Relaxed structures from a DFT study of these cases:
- Mg on In's site with added H near the interface of amorphous HfO2 on amorphous In3GaZn2O8
- Mg on In's site near the interface of amorphous HfO2 on amorphous In3GaZn2O8

They can include metastable forms and reference structures, such as a clean host or a free molecule. Learned potentials proposed many of the starting structures, and made any amorphous part.

A periodic cell (Ga10HHf40In29MgO160Zn20, charge +2), relaxed in r2SCAN:
261
Lattice="11 0 0 0 11 0 0 0 26.6804" pbc="T T T"
O 7.902 0.961 0.003
In 1.717 9.238 0.249
O 4.335 5.731 0.345
O 5.044 0.015 0.523
Ga 0.838 4.075 0.745
O 3.459 8.251 0.746
O 10.515 5.395 0.937
In 9.627 1.832 0.95
Zn 5.046 1.885 1.048
O 0.399 7.787 1.145
O 6.984 5.31 1.438
Zn 6.904 7.402 1.421
O 7.413 9.636 1.472
O 8.852 7.336 1.615
In 9.595 9.392 1.797
In 1.874 0.949 1.94
O 0.562 2.609 1.922
In 4.852 9.498 1.947
O 0.681 10.219 1.893
O 1.931 5.031 2.014
In 3.647 6.501 2.124
Zn 7.204 0.45 2.163
In 8.862 5.261 2.336
O 3.542 2.17 2.367
Zn 5.88 4.118 2.418
Ga 0.716 6.439 2.405
O 9.212 0.409 2.49
O 6.367 2.274 2.534
O 9.101 3.198 2.772
O 5.382 7.606 2.775
O 3.118 10.416 2.944
Zn 3 3.778 3.285
O 2.095 7.316 3.327
O 4.576 5.004 3.487
O 5.801 10.721 3.497
Zn 4.282 0.899 3.744
O 10.508 5.884 3.688
In 1.511 9.243 3.658
O 10.261 9.098 3.917
Zn 7.695 2.428 3.975
In 10.946 3.417 3.955
O 0.648 1.308 4.257
O 7.89 5.62 4.258
In 9.937 0.143 4.515
In 5.822 6.552 4.629
In 9.26 7.368 4.683
O 1.841 3.839 4.832
O 7.309 8.091 4.904
O 8.011 0.712 4.984
In 6.668 9.958 5.249
O 3.522 1.447 5.39
O 9.76 3.649 5.649
O 3.88 6.887 5.635
O 7.015 3.11 5.712
O 1.826 9.228 5.739
Ga 8.067 4.654 5.874
In 2.623 5.253 6.131
In 1.552 1.359 6.152
O 4.742 9.761 6.246
Ga 3.399 8.496 6.306
O 6.319 5.533 6.395
O 10.709 0.075 6.543
O 9.917 7.932 6.591
Ga 4.266 0.486 6.764
Zn 5.469 3.655 6.929
Zn 0.305 9.209 6.949
In 7.591 1.447 6.98
O 7.365 10.374 7.194
O 0.961 5.526 7.333
O 5.52 1.62 7.435
O 8.819 5.323 7.487
In 10.527 3.967 7.644
O 3.786 4.346 7.559
O 2.724 0.364 7.746
O 0.856 2.309 7.933
Ga 9.199 7.042 7.979
O 9.048 2.34 8.119
Zn 6.352 6.12 8.194
O 3.027 8.077 8.177
In 10.36 0.631 8.54
H 3.805 7.628 8.579
O 7.593 7.569 8.783
O 6.293 4.163 8.869
Zn 1.427 6.399 8.926
O 0.574 9.646 8.908
In 6.984 9.705 9.07
In 2.698 10 9.332
Zn 5.351 1.352 9.418
Zn 2.104 2.093 9.398
O 10.554 7.069 9.374
In 4.274 4.585 9.625
O 9.031 10.105 9.624
O 7.218 1.179 9.689
O 4.854 10.382 9.666
In 7.994 3.41 9.755
O 10.044 4.284 9.809
O 5.138 6.624 9.753
O 3.968 2.532 9.891
Ga 10.31 8.868 10.17
O 2.58 5.839 10.313
O 10.439 1.183 10.512
O 2.346 0.518 10.712
Ga 9.753 5.915 10.825
In 6.925 7.09 10.982
O 2.604 8.639 11.043
O 6.657 9.16 11.125
In 8.489 0.614 11.231
O 1.64 3.033 11.174
O 7.962 5.292 11.179
Mg 3.841 7.098 11.315
O 9.097 7.702 11.275
In 10.609 3.027 11.624
Ga 5.192 10.198 11.6
O 8.496 2.719 11.743
Zn 0.789 0.344 11.807
In 3.574 1.97 11.944
O 10.973 9.502 11.883
O 4.053 4.167 12.038
In 2.012 4.839 12.139
O 3.619 9.112 12.058
O 5.465 0.952 12.233
O 10.855 5.3 12.193
O 5.406 6.767 12.531
Zn 8.033 4.229 12.917
In 1.36 8.336 12.946
O 8.184 10.693 13.027
O 10.838 1.441 13.117
In 9.128 8.78 13.088
O 2.566 6.621 13.212
Ga 5.008 5.119 13.273
O 2.623 0.998 13.547
O 5.258 9.879 13.653
O 6.377 4.049 13.786
O 1.184 3.909 13.935
O 10.674 7.526 13.895
O 7.726 7.664 14.04
Zn 5.877 8.044 13.996
Hf 6.37 0.465 14.271
O 9.206 4.563 14.405
Hf 10.961 5.581 14.41
Zn 3.407 10.385 14.364
Zn 9.778 0.685 14.669
Hf 1.178 2.002 14.703
O 2.259 8.775 14.762
O 4.314 5.3 14.994
O 5.176 1.927 15.094
O 0.488 10.913 15.348
O 8.078 0.425 15.4
Hf 3.152 6.986 15.415
O 10.419 2.399 15.641
Zn 8.274 6.723 15.581
O 4.908 7.994 15.668
Hf 5.811 3.895 15.786
O 1.476 5.91 15.84
O 2.446 2.386 16.224
O 5.843 10.768 16.173
O 9.983 5.946 16.256
O 3.102 10.736 16.297
O 7.471 2.789 16.363
Hf 9.245 3.845 16.442
O 6.938 5.451 16.377
Hf 1.355 9.734 16.695
Hf 4.333 1.206 16.874
O 7.645 7.951 17.044
Hf 5.817 8.942 17.222
Hf 7.794 0.916 17.341
O 4.65 3.405 17.347
O 2.518 7.821 17.309
O 10.807 8.286 17.376
O 0.128 4.104 17.585
Hf 0.639 6.41 17.681
O 9.49 10.687 17.66
Hf 2.01 3.316 17.923
O 9.235 2.087 18.241
O 8.615 4.645 18.213
O 5.947 1.278 18.322
Hf 9.046 8.81 18.341
Hf 7.072 6.023 18.356
O 5.306 7.39 18.426
O 4.492 9.912 18.527
O 7.229 10.034 18.522
O 1.29 10.677 18.48
O 3.356 1.879 18.681
O 2.176 5.183 18.719
O 0.886 2.139 19.131
Hf 10.482 0.565 19.244
O 5.973 4.819 19.35
Hf 10.042 3.682 19.444
Hf 3.598 8.151 19.382
Hf 5.237 3.002 19.456
O 10.67 5.87 19.505
O 8.34 7.193 19.492
O 1.48 7.717 19.743
O 10.011 9.487 20
Hf 2.5 0.671 20.103
Hf 5.902 10.707 20.053
O 6.823 2.436 20.512
O 4.515 1.039 20.735
O 9.816 1.945 20.709
O 8.707 4.506 20.739
Hf 1.522 5.779 20.653
O 3.619 6.578 20.659
O 2.714 9.703 20.74
O 5.083 9.042 20.917
O 0.632 0.183 21.013
O 0.481 3.993 21.041
O 4.277 3.689 21.142
Hf 9.286 6.352 21.152
Hf 0.698 9.072 21.203
O 7.339 10.667 21.392
O 2.294 1.925 21.724
O 0.096 6.979 21.887
Hf 7.487 3.478 22.003
Hf 0.31 2.142 22.086
O 8.021 7.617 22.1
Hf 4.395 5.492 22.219
O 6.408 5.198 22.392
O 2.256 5.634 22.544
Hf 3.901 9.128 22.598
Hf 4.145 2.149 22.658
Hf 8.2 9.53 22.677
O 1.956 8.558 22.83
O 10.213 9.404 22.804
O 4.191 0.026 23.121
O 8.854 5.371 23.096
O 6.186 2.357 23.266
O 8.891 2.607 23.29
O 4.795 7.363 23.284
O 4.031 4.052 23.627
O 0.598 0.67 23.729
O 0.436 3.25 23.817
Hf 7.253 6.584 23.808
Hf 1.346 6.86 23.834
O 7.264 8.643 24.276
O 8.603 10.917 24.28
Hf 9.725 4.199 24.545
O 3.212 1.835 24.566
Hf 7.511 1.71 24.695
Hf 10.503 10.249 24.696
O 6.126 0.185 24.937
O 10.925 5.904 24.919
O 3.727 9.19 24.871
O 5.75 5.791 25.009
O 2.795 6.293 25.066
O 0.573 8.494 25.246
Hf 4.119 0.112 25.259
Hf 1.171 1.897 25.265
O 8.058 3.502 25.517
O 8.393 6.27 25.516
Hf 3.863 4.309 25.598
Hf 4.476 7.372 25.596
Hf 7.279 9.874 26.069
O 10.832 0.576 26.206
O 10.607 3.132 26.205
O 9.288 9.142 26.229
O 5.317 3.151 26.337
O 2.179 3.495 26.301
Zn 6.777 4.701 26.303
Hf 10.028 7.11 26.36
O 2.37 0.297 26.504
O 6.02 8.295 26.569

A periodic cell (Ga10HHf40In29MgO160Zn20, charge +2), relaxed in r2SCAN:
261
Lattice="11 0 0 0 11 0 0 0 26.6804" pbc="T T T"
O 4.336 5.734 0.345
In 1.715 9.242 0.252
O 5.055 0.015 0.507
Ga 0.833 4.082 0.742
O 3.461 8.254 0.735
In 9.628 1.833 0.949
O 10.509 5.399 0.932
Zn 5.064 1.883 1.047
O 0.391 7.795 1.14
O 6.988 5.302 1.439
Zn 6.897 7.391 1.416
O 7.405 9.651 1.475
O 8.844 7.34 1.595
In 9.594 9.393 1.794
In 1.879 0.962 1.919
O 0.561 2.613 1.912
In 4.864 9.502 1.939
O 0.679 10.23 1.888
O 1.93 5.042 2.002
In 3.649 6.508 2.125
Zn 7.209 0.443 2.214
In 8.865 5.276 2.347
O 3.55 2.181 2.36
Zn 5.879 4.123 2.434
Ga 0.717 6.45 2.404
O 9.214 0.412 2.483
O 6.378 2.277 2.529
O 9.113 3.213 2.783
O 5.387 7.61 2.771
O 3.125 10.43 2.899
Zn 2.998 3.788 3.276
O 2.096 7.332 3.314
O 4.577 5.016 3.495
O 5.789 10.717 3.517
In 1.526 9.263 3.648
Zn 4.264 0.897 3.741
O 10.509 5.903 3.687
O 10.252 9.099 3.903
Zn 7.705 2.454 3.97
In 10.947 3.43 3.973
O 0.63 1.328 4.259
O 7.899 5.644 4.27
In 9.935 0.137 4.514
In 5.806 6.58 4.648
In 9.262 7.386 4.703
O 1.845 3.861 4.818
O 7.305 8.107 4.923
O 8.005 0.724 4.96
In 6.64 9.964 5.279
O 3.511 1.426 5.394
O 3.861 6.916 5.64
O 7.039 3.137 5.707
O 9.776 3.692 5.682
O 1.851 9.352 5.698
Ga 8.09 4.687 5.894
In 1.541 1.329 6.15
In 2.631 5.265 6.129
O 4.737 9.746 6.325
O 6.339 5.557 6.402
Ga 3.344 8.49 6.407
O 10.697 0.074 6.538
O 9.951 7.945 6.604
Ga 4.26 0.484 6.775
In 7.619 1.465 6.949
Zn 5.497 3.653 6.903
Zn 0.366 9.211 6.958
O 7.433 10.388 7.183
O 5.548 1.599 7.423
O 1 5.533 7.367
O 3.808 4.306 7.516
O 8.826 5.356 7.53
In 10.569 4.004 7.672
O 2.737 0.437 7.804
O 0.847 2.304 7.928
Ga 9.221 7.082 8.004
O 9.045 2.342 8.139
O 2.731 8.149 8.131
Zn 6.377 6.151 8.185
In 10.364 0.647 8.535
O 6.318 4.121 8.842
Zn 1.597 6.646 8.797
O 7.61 7.629 8.82
O 0.484 9.731 8.934
In 6.979 9.766 9.058
Zn 2.15 2.019 9.348
In 2.662 9.929 9.272
Zn 5.377 1.375 9.404
O 10.577 7.105 9.404
In 4.291 4.568 9.566
O 7.215 1.121 9.734
O 8.977 10.104 9.726
O 4.88 10.335 9.664
In 8.02 3.424 9.754
O 10.078 4.269 9.825
O 5.283 6.539 9.789
O 3.982 2.524 9.887
Ga 10.291 8.882 10.2
O 2.636 5.836 10.261
O 10.499 1.187 10.517
O 2.416 0.441 10.722
Ga 9.812 5.915 10.806
In 6.976 7.027 11.011
O 2.552 8.577 11.037
Mg 3.924 7.13 11.095
In 8.578 0.662 11.248
O 1.665 3.003 11.159
O 8.027 5.258 11.188
O 6.556 9.152 11.248
O 9.074 7.695 11.323
In 10.648 3.027 11.65
Ga 5.003 10.262 11.586
Zn 0.838 0.327 11.814
O 8.527 2.717 11.754
In 3.548 2.01 11.941
O 10.972 9.488 11.927
H 7.206 9.611 11.916
O 4.051 4.157 12.049
O 3.58 9.037 12.044
In 2.032 4.862 12.059
O 5.41 0.96 12.24
O 10.897 5.32 12.191
O 5.365 6.782 12.511
O 7.973 10.469 12.828
Zn 8.075 4.23 12.935
In 1.387 8.317 12.96
O 10.81 1.388 13.129
In 9.211 8.723 13.169
Ga 5.009 5.127 13.256
O 2.411 6.529 13.357
O 2.608 0.97 13.527
O 5.195 9.877 13.646
O 6.394 4.064 13.758
O 1.203 3.86 13.884
O 10.715 7.519 13.969
O 7.71 7.649 14.031
Zn 5.85 8.039 13.989
Hf 6.324 0.456 14.244
O 9.275 4.548 14.393
Hf 0.049 5.559 14.416
Zn 3.381 10.38 14.398
Hf 1.209 1.996 14.691
Zn 9.845 0.684 14.779
O 2.276 8.756 14.783
O 4.343 5.293 14.992
O 5.161 1.922 15.072
O 8.087 0.399 15.275
Hf 3.146 6.946 15.431
O 0.527 10.885 15.355
Zn 8.296 6.707 15.569
O 10.462 2.39 15.668
O 4.901 7.982 15.667
Hf 5.83 3.886 15.758
O 1.515 5.817 15.912
O 2.463 2.394 16.213
O 10.009 5.935 16.25
O 5.876 10.777 16.167
O 7.496 2.754 16.302
O 3.116 10.737 16.319
Hf 9.257 3.842 16.435
O 6.971 5.424 16.361
Hf 1.375 9.701 16.715
Hf 4.343 1.218 16.877
O 7.642 7.935 17.027
Hf 5.812 8.928 17.216
Hf 7.787 0.887 17.28
O 4.697 3.391 17.332
O 2.513 7.811 17.317
O 10.808 8.275 17.375
O 0.106 4.088 17.604
O 9.484 10.673 17.608
Hf 0.632 6.399 17.704
Hf 1.986 3.309 17.917
O 9.207 2.058 18.232
O 8.606 4.624 18.202
O 5.965 1.273 18.309
Hf 7.073 6.012 18.346
Hf 9.039 8.8 18.327
O 5.307 7.381 18.419
O 4.499 9.902 18.518
O 7.231 10.024 18.503
O 1.286 10.661 18.481
O 3.354 1.888 18.672
O 2.17 5.157 18.736
O 0.876 2.117 19.118
Hf 10.465 0.551 19.228
O 5.97 4.822 19.347
Hf 10.02 3.663 19.447
Hf 3.601 8.143 19.392
Hf 5.241 3.002 19.453
O 10.661 5.858 19.508
O 8.339 7.183 19.478
O 1.476 7.703 19.74
O 10.004 9.491 19.977
Hf 5.902 10.704 20.041
Hf 2.493 0.67 20.094
O 6.82 2.437 20.511
O 4.512 1.034 20.719
O 9.807 1.928 20.697
O 8.692 4.504 20.73
Hf 1.514 5.765 20.662
O 3.615 6.57 20.659
O 2.709 9.7 20.73
O 5.077 9.038 20.907
O 0.625 0.176 21.001
O 0.466 3.979 21.037
O 4.279 3.687 21.14
Hf 9.278 6.347 21.154
Hf 0.693 9.068 21.197
O 7.338 10.659 21.378
O 2.286 1.92 21.713
O 0.089 6.974 21.884
Hf 7.478 3.48 22.007
Hf 0.299 2.129 22.083
O 8.016 7.618 22.092
Hf 4.391 5.49 22.224
O 6.403 5.201 22.392
O 2.249 5.63 22.547
Hf 3.898 9.128 22.595
Hf 4.141 2.148 22.652
Hf 8.195 9.53 22.674
O 1.952 8.557 22.82
O 10.21 9.401 22.793
O 4.189 0.027 23.11
O 8.849 5.37 23.086
O 6.18 2.356 23.258
O 8.893 2.606 23.276
O 4.792 7.363 23.277
O 4.027 4.05 23.627
O 0.596 0.667 23.72
O 0.433 3.247 23.808
Hf 7.248 6.589 23.808
Hf 1.343 6.863 23.838
O 7.259 8.647 24.272
O 8.605 10.919 24.267
Hf 9.725 4.2 24.538
O 3.207 1.833 24.555
Hf 7.513 1.708 24.688
Hf 10.5 10.249 24.692
O 6.127 0.186 24.922
O 10.922 5.904 24.914
O 3.73 9.192 24.86
O 5.747 5.794 25.007
O 2.794 6.297 25.064
O 0.572 8.496 25.241
Hf 4.12 0.114 25.251
Hf 1.169 1.899 25.258
O 8.049 3.51 25.494
O 8.39 6.274 25.506
Hf 3.862 4.311 25.6
Hf 4.475 7.375 25.599
Hf 7.274 9.886 26.074
O 10.833 0.577 26.196
O 10.6 3.134 26.197
O 9.282 9.149 26.224
O 5.314 3.149 26.331
O 2.174 3.498 26.293
Zn 6.773 4.698 26.305
Hf 10.021 7.112 26.359
O 2.372 0.299 26.492
O 6.022 8.297 26.568
O 7.91 0.968 26.665

A periodic cell (Ga10HHf40In29MgO160Zn20, charge +2), relaxed in r2SCAN:
261
Lattice="11 0 0 0 11 0 0 0 26.6804" pbc="T T T"
O 4.335 5.726 0.344
In 1.714 9.234 0.257
O 5.048 0.01 0.521
Ga 0.834 4.072 0.745
O 3.46 8.246 0.741
O 10.509 5.389 0.934
In 9.628 1.825 0.951
Zn 5.041 1.881 1.049
O 0.394 7.783 1.142
O 6.983 5.298 1.437
Zn 6.898 7.388 1.419
O 7.41 9.633 1.473
O 8.846 7.331 1.605
In 9.595 9.386 1.798
In 1.87 0.946 1.937
O 0.556 2.604 1.918
In 4.854 9.493 1.947
O 0.68 10.212 1.904
O 1.926 5.029 2.011
In 3.645 6.497 2.122
Zn 7.199 0.439 2.17
In 8.861 5.262 2.34
O 3.539 2.168 2.369
Zn 5.879 4.116 2.43
Ga 0.712 6.439 2.406
O 9.207 0.405 2.489
O 6.366 2.268 2.526
O 9.101 3.198 2.787
O 5.383 7.601 2.775
O 3.119 10.416 2.928
Zn 2.994 3.777 3.285
O 2.094 7.314 3.321
O 4.571 5.003 3.493
O 5.794 10.713 3.508
Zn 4.269 0.888 3.747
O 10.502 5.891 3.688
In 1.526 9.242 3.673
O 10.25 9.089 3.913
Zn 7.692 2.405 3.965
In 10.94 3.42 3.963
O 0.631 1.316 4.262
O 7.886 5.635 4.257
In 9.932 0.13 4.515
In 5.791 6.562 4.649
In 9.246 7.374 4.694
O 1.832 3.845 4.828
O 8.002 0.694 4.985
O 7.288 8.083 4.955
In 6.633 9.951 5.272
O 3.512 1.438 5.394
O 3.855 6.903 5.646
O 7.03 3.1 5.698
O 9.78 3.702 5.674
O 1.836 9.273 5.737
Ga 8.08 4.649 5.854
In 2.594 5.275 6.122
In 1.54 1.358 6.155
O 4.723 9.752 6.299
O 6.303 5.489 6.381
Ga 3.36 8.475 6.433
O 10.692 0.083 6.542
O 9.929 7.947 6.595
Ga 4.252 0.485 6.775
Zn 5.444 3.642 6.869
In 7.597 1.445 6.974
Zn 0.329 9.225 6.956
O 7.368 10.374 7.207
O 5.523 1.629 7.423
O 0.976 5.555 7.378
O 3.763 4.298 7.51
O 8.775 5.352 7.51
In 10.544 4.003 7.676
O 2.72 0.411 7.785
O 0.835 2.313 7.931
Ga 9.258 7.057 8.001
O 9.034 2.365 8.116
Zn 6.571 6.021 8.176
O 2.927 8.088 8.218
In 10.342 0.647 8.537
Zn 1.599 6.654 8.819
O 7.619 7.546 8.833
O 6.25 4.218 8.942
O 0.525 9.699 8.92
H 4.507 7.281 9.099
In 6.966 9.68 9.064
In 2.698 9.934 9.299
Zn 5.348 1.334 9.402
Zn 2.115 2.011 9.362
O 10.595 7.096 9.388
In 4.189 4.548 9.562
O 8.99 10.111 9.649
O 7.213 1.246 9.71
O 5.071 6.732 9.695
O 4.873 10.37 9.662
In 7.975 3.4 9.773
O 10.027 4.282 9.814
O 3.96 2.504 9.877
Ga 10.301 8.894 10.181
O 2.602 5.828 10.297
O 10.425 1.177 10.516
O 2.362 0.467 10.701
Ga 9.792 5.919 10.808
In 7.009 7.135 11.063
O 2.58 8.639 11.088
O 6.655 9.166 11.134
In 8.475 0.618 11.236
O 1.64 3 11.158
O 7.974 5.31 11.174
O 9.132 7.707 11.302
Mg 3.776 7.081 11.411
In 10.611 3.015 11.62
Ga 5.181 10.197 11.599
Zn 0.798 0.341 11.791
O 8.503 2.725 11.762
In 3.566 1.952 11.926
O 10.962 9.516 11.904
O 4.051 4.149 12.022
In 2.007 4.819 12.107
O 3.628 9.101 12.074
O 5.462 0.943 12.237
O 10.866 5.298 12.193
O 5.418 6.734 12.489
Zn 8.045 4.239 12.917
In 1.348 8.337 12.958
O 8.172 10.69 13.03
O 10.848 1.431 13.116
In 9.149 8.798 13.117
O 2.571 6.612 13.193
Ga 5.013 5.087 13.256
O 2.632 0.987 13.544
O 5.27 9.865 13.654
O 6.388 4.037 13.78
O 1.197 3.901 13.924
O 10.676 7.523 13.915
O 7.727 7.623 13.986
Zn 5.879 8.026 13.986
Hf 6.375 0.457 14.269
O 9.214 4.562 14.405
Hf 10.973 5.57 14.407
Zn 3.417 10.374 14.359
Zn 9.788 0.69 14.675
Hf 1.19 1.997 14.694
O 2.269 8.762 14.762
O 4.325 5.295 14.977
O 5.182 1.922 15.094
O 0.493 10.9 15.346
O 8.086 0.419 15.4
Hf 3.16 6.976 15.416
O 10.432 2.398 15.637
Zn 8.276 6.712 15.561
O 4.92 7.98 15.659
Hf 5.818 3.886 15.782
O 1.486 5.897 15.836
O 2.453 2.377 16.221
O 5.848 10.761 16.169
O 9.991 5.94 16.253
O 3.11 10.727 16.291
O 7.479 2.784 16.359
Hf 9.254 3.84 16.441
O 6.945 5.446 16.369
Hf 1.363 9.727 16.694
Hf 4.337 1.201 16.871
O 7.657 7.951 17.02
Hf 5.825 8.936 17.217
Hf 7.8 0.911 17.34
O 4.656 3.401 17.342
O 2.53 7.81 17.305
O 10.817 8.28 17.372
O 0.133 4.099 17.583
Hf 0.644 6.401 17.679
O 9.495 10.681 17.658
Hf 2.015 3.308 17.92
O 9.242 2.082 18.236
O 8.62 4.639 18.209
O 5.952 1.272 18.318
Hf 7.077 6.016 18.349
Hf 9.053 8.803 18.333
O 5.316 7.384 18.42
O 4.499 9.904 18.521
O 7.233 10.024 18.516
O 1.297 10.671 18.476
O 3.362 1.873 18.678
O 2.181 5.175 18.716
O 0.891 2.132 19.128
Hf 10.488 0.559 19.241
O 5.979 4.813 19.342
Hf 10.047 3.677 19.443
Hf 3.607 8.144 19.382
Hf 5.242 2.996 19.455
O 10.675 5.865 19.5
O 8.344 7.188 19.483
O 1.488 7.711 19.739
O 10.019 9.48 19.992
Hf 5.905 10.698 20.049
Hf 2.505 0.666 20.102
O 6.83 2.433 20.508
O 4.52 1.032 20.732
O 9.821 1.939 20.705
O 8.71 4.503 20.734
Hf 1.526 5.774 20.651
O 3.625 6.568 20.654
O 2.719 9.697 20.736
O 5.086 9.034 20.913
O 0.637 0.177 21.01
O 0.485 3.988 21.038
O 4.283 3.683 21.14
Hf 9.288 6.349 21.148
Hf 0.703 9.065 21.2
O 7.344 10.659 21.386
O 2.297 1.92 21.721
O 0.099 6.974 21.882
Hf 7.491 3.474 22.002
Hf 0.313 2.137 22.086
O 8.022 7.612 22.095
Hf 4.397 5.486 22.22
O 6.41 5.193 22.39
O 2.258 5.631 22.541
Hf 3.904 9.123 22.598
Hf 4.148 2.144 22.657
Hf 8.203 9.524 22.674
O 1.96 8.553 22.827
O 10.216 9.397 22.801
O 4.192 0.022 23.119
O 8.856 5.366 23.09
O 6.189 2.351 23.26
O 8.895 2.602 23.285
O 4.799 7.357 23.28
O 4.031 4.046 23.626
O 0.599 0.666 23.726
O 0.438 3.246 23.815
Hf 7.254 6.579 23.806
Hf 1.347 6.856 23.834
O 7.266 8.638 24.273
O 8.607 10.912 24.275
Hf 9.725 4.195 24.543
O 3.212 1.829 24.565
Hf 7.514 1.703 24.691
Hf 10.505 10.243 24.695
O 6.128 0.18 24.933
O 10.927 5.899 24.917
O 3.733 9.184 24.866
O 5.751 5.785 25.007
O 2.796 6.288 25.062
O 0.576 8.49 25.245
Hf 4.12 0.106 25.259
Hf 1.171 1.892 25.264
O 8.054 3.498 25.508
O 8.394 6.261 25.509
Hf 3.861 4.303 25.598
Hf 4.477 7.366 25.596
Hf 7.28 9.87 26.069
O 10.835 0.568 26.205
O 10.603 3.125 26.201
O 9.288 9.139 26.227
O 5.313 3.143 26.334
O 2.176 3.491 26.3
Zn 6.773 4.69 26.303
Hf 10.025 7.105 26.359
O 2.372 0.291 26.503
O 6.023 8.288 26.567
O 7.907 0.956 26.677
